Relaxed surfaces of Ba2MgP2 (Cmc21)

Miller indices refer to the conventional cell with roughly a = 4.5 Å, b = 17.1 Å, c = 8.0 Å. A slab's termination, or an adsorbate's site, needn't be the most stable one. Unless it was free, the lattice is the bulk crystal's, which may come from another functional.

A (130) slab (12 Ba, 6 Mg and 12 P atoms), relaxed in r2SCAN+rVV10:
30
Lattice="8.0043 0 0 0 10.7834 0 0 0 25.3654" pbc="T T F"
Ba 1.189 8.78 7.777
Mg 2.475 5.635 8.581
P 7.963 6.176 8.648
Ba 0.056 2.831 8.922
P 3.111 3.268 9.225
P 7.225 10.55 9.283
P 3.741 7.73 9.552
Ba 4.115 0.255 9.713
Mg 6.461 8.179 9.885
Ba 5.405 5.044 10.424
Ba 1.353 6.208 11.531
Mg 2.489 2.958 11.723
P 7.836 3.448 12.11
Ba 0.014 0.019 12.335
P 7.002 7.747 12.643
P 3 0.584 12.723
Ba 4.016 8.313 13.031
P 3.833 4.883 13.256
Mg 6.491 5.373 13.643
Ba 5.355 2.124 13.835
Ba 1.403 3.287 14.942
Mg 2.459 0.152 15.481
Ba 0.113 8.077 15.653
P 7.743 0.601 15.814
P 7.113 5.063 16.141
P 3.223 8.565 16.082
Ba 4.058 5.5 16.444
P 3.961 2.156 16.717
Mg 6.478 2.696 16.784
Ba 5.191 10.334 17.588

A (021) slab (12 Ba, 6 Mg and 12 P atoms), relaxed in r2SCAN+rVV10 with the first 10 atoms held:
30
Lattice="4.4682 0 0 -2.2341 11.6375 0 0 0 31.361" pbc="T T F"
P 2.234 1.976 13.731
Ba 0 4.254 13.71
Ba 0 8.002 13.768
P 2.234 6.057 15.377
Ba 0 0.264 15.587
Mg 2.234 3.342 16.116
P 0 9.668 16.406
Mg 2.234 8.365 16.87
P 0 2.809 17.392
Ba 0 5.914 17.651
Ba 2.234 10.069 7.676
P 0 8.101 8.135
Ba 0 2.332 8.202
P 2.234 0.582 9.436
Ba 2.234 6.455 9.674
Mg 0 9.414 10.321
P 0 4.09 10.574
Mg 2.234 2.878 11.124
P 2.234 8.988 11.616
Ba 0 0.402 11.85
Ba 2.234 1.835 19.466
P 2.234 7.471 19.506
Ba 0 9.703 19.591
P 0 0.01 21.217
Ba 0 5.908 21.619
Mg 2.234 8.918 22.027
Mg 0 2.408 22.131
P 2.234 3.499 22.172
P 0 8.601 23.025
Ba 0 11.544 23.416

A (011) slab (12 Ba, 6 Mg and 12 P atoms), relaxed in r2SCAN+rVV10 with the first 10 atoms held:
30
Lattice="4.4682 0 0 0 18.6953 0 0 0 26.0943" pbc="T T F"
Ba 2.234 14.167 11.517
Mg 0 9.008 12.3
P 0 11.818 12.441
P 2.234 0.816 13.225
P 2.234 8.105 13.347
Ba 0 2.988 13.913
P 2.234 14.93 14.542
Ba 0 17.308 14.457
Ba 2.234 10.975 14.558
Mg 0 13.548 14.578
Ba 0 2.53 8.026
P 2.234 0.735 8.935
Mg 2.234 16.785 8.963
P 0 8.509 9.82
P 0 15.733 9.757
Ba 2.234 10.58 10.029
Ba 2.234 6.413 10.578
P 0 3.804 10.838
Mg 2.234 2.499 10.992
Ba 0 18.579 11.034
Ba 0 6.58 14.921
Mg 2.234 1.188 15.945
P 2.234 4.227 16.181
P 0 0.55 16.881
P 0 12.07 16.935
Ba 2.234 14.168 17.453
Mg 2.234 6.294 17.693
Ba 0 3.274 18.095
P 0 7.498 18.055
Ba 2.234 9.819 18.105

A (001) slab (8 Ba, 4 Mg and 8 P atoms), relaxed in r2SCAN+rVV10 with the first 8 atoms held:
20
Lattice="4.4682 0 0 -2.2341 8.4476 0 0 0 30.6895" pbc="T T F"
P 0 2.828 12.462
P 0 7.532 13.233
Ba 2.234 5.014 13.403
Ba 0 0.753 14.785
Mg 0 6.884 15.904
P 2.234 5.619 16.464
P 2.234 0.915 17.236
Ba 0 3.434 17.406
Mg 0 6.966 8.248
P 2.234 5.653 8.512
Ba 0 3.308 9.083
P 2.234 0.903 9.353
Ba 2.234 7.715 10.831
Mg 2.234 1.628 11.866
Ba 2.234 7.678 18.719
Mg 2.234 1.521 19.868
P 0 2.792 20.566
P 0 7.526 21.233
Ba 2.234 4.96 21.429
Ba 0 0.595 22.735

A (023) slab (20 Ba, 10 Mg and 20 P atoms), relaxed in r2SCAN+rVV10 with the first 20 atoms held:
50
Lattice="4.4682 0 0 -2.2341 26.5767 0 0 0 29.3741" pbc="T T F"
P 2.234 0.283 12.864
Ba 2.234 13.742 12.988
Ba 0 18.222 13.023
Mg 0 8.525 13.062
Mg 2.234 20.768 13.392
P 0 22.142 13.545
P 0 11.289 13.585
Ba 0 2.341 13.841
Ba 2.234 24.51 13.785
P 2.234 7.487 13.977
P 2.234 18.805 15.408
Ba 0 5.687 15.533
Mg 2.234 0.469 15.606
Ba 2.234 10.166 15.567
Mg 0 12.712 15.936
P 2.234 3.234 16.129
P 2.234 14.087 16.089
Ba 0 16.454 16.329
Ba 0 20.862 16.386
P 2.234 26.009 16.521
Ba 0 2.644 7.952
Mg 0 24.674 8.263
P 2.234 0.75 8.632
P 2.234 23.557 8.89
Ba 0 21.509 10.2
P 0 8.349 10.537
Ba 2.234 26.162 10.557
Mg 2.234 16.724 10.831
Mg 2.234 2.227 10.879
P 0 3.556 10.913
Ba 2.234 6.133 11.051
Ba 2.234 10.393 11.054
P 2.234 19.33 11.172
P 0 15.519 11.485
Ba 0 24.241 17.953
Ba 0 2.099 18.075
P 0 10.859 18.06
Mg 2.234 18.75 18.107
Mg 2.234 4.688 18.461
P 0 6.1 18.722
Ba 2.234 8.498 18.881
Ba 2.234 12.884 18.868
P 2.234 21.848 18.852
P 0 18.045 19.01
P 2.234 2.817 20.527
Ba 0 20.541 20.578
Mg 2.234 23.615 20.67
P 0 24.803 21.156
Ba 0 4.737 21.449
Ba 0 0.466 21.521
